Cubic Fr2MoCuI6 from first principles

This crystal was derived from Fr2MoAgBr6 (Fm-3m; itself a constructed crystal) by replacing Br by I, then replacing Ag by Cu.

Method
We optimised the atoms and lattice with plane-wave HSE06 in our DFT code, keeping the symmetry. We then ran PBEsol+SOC (VASP) on the result. For comparison we relaxed it with r2SCAN (our DFT code).

Computing times, on virtual CPUs of a shared AMD EPYC server
Method | k-points | One run
HSE06 (our DFT code) | 4×4×4 | 1.9 min on 12 CPUs
r2SCAN (our DFT code) | 4×4×4 | 45 s on 2 CPUs
PBEsol+SOC (VASP) | 4×4×4 | not given
mBJ (VASP) | 4×4×4 | not given
B1WC (VASP) | 2×2×2 | not given
One run is the wall time to compute the 10-atom cell from scratch, at fixed geometry with those k-points, plus any analysis of its bands, orbitals and charges, which differs between methods.

The formation energy's elemental references include the I2 molecule. Bulk Fr2MoCuI6 was computed with parallel spins. At its relaxed geometry under PBEsol, the lower of two antiparallel starts ends about 20 meV per magnetic atom lower, so the moment, gap and stability given are not the ground state's.

Structure
The crystal is cubic (Fm-3m). Its primitive cell in fractional coordinates:
a, b, c = 8.186, 8.186, 8.186 Å; α, β, γ = 60°, 60°, 60°
I 0.7449 0.2551 0.2551
I 0.2551 0.7449 0.7449
I 0.2551 0.7449 0.2551
I 0.7449 0.2551 0.7449
I 0.2551 0.2551 0.7449
I 0.7449 0.7449 0.2551
Mo 0.5 0.5 0.5
Cu 0 0 0
Fr 0.25 0.25 0.25
Fr 0.75 0.75 0.75

Stability
At 0 K, HSE06 finds it unstable in this magnetic order, though PBEsol in our DFT code finds no imaginary vibration at the zone centre.

Properties
Property | HSE06 | r2SCAN | PBEsol+SOC
Band gap (eV) | 1.44 | 0.66 | 0.00
Formation energy (eV/atom) | −0.905 | −0.971 | n/a
Spin moment per atom (μB) | 0.30 | 0.30 | 0.30
Volume per atom (Å³) | 38.79 | 38.40 | n/a
Harmonic-mean electron mass (m_e) | n/a | 0.293 | n/a
Highest TO phonon at Γ (cm⁻¹) | 170 | 161 | n/a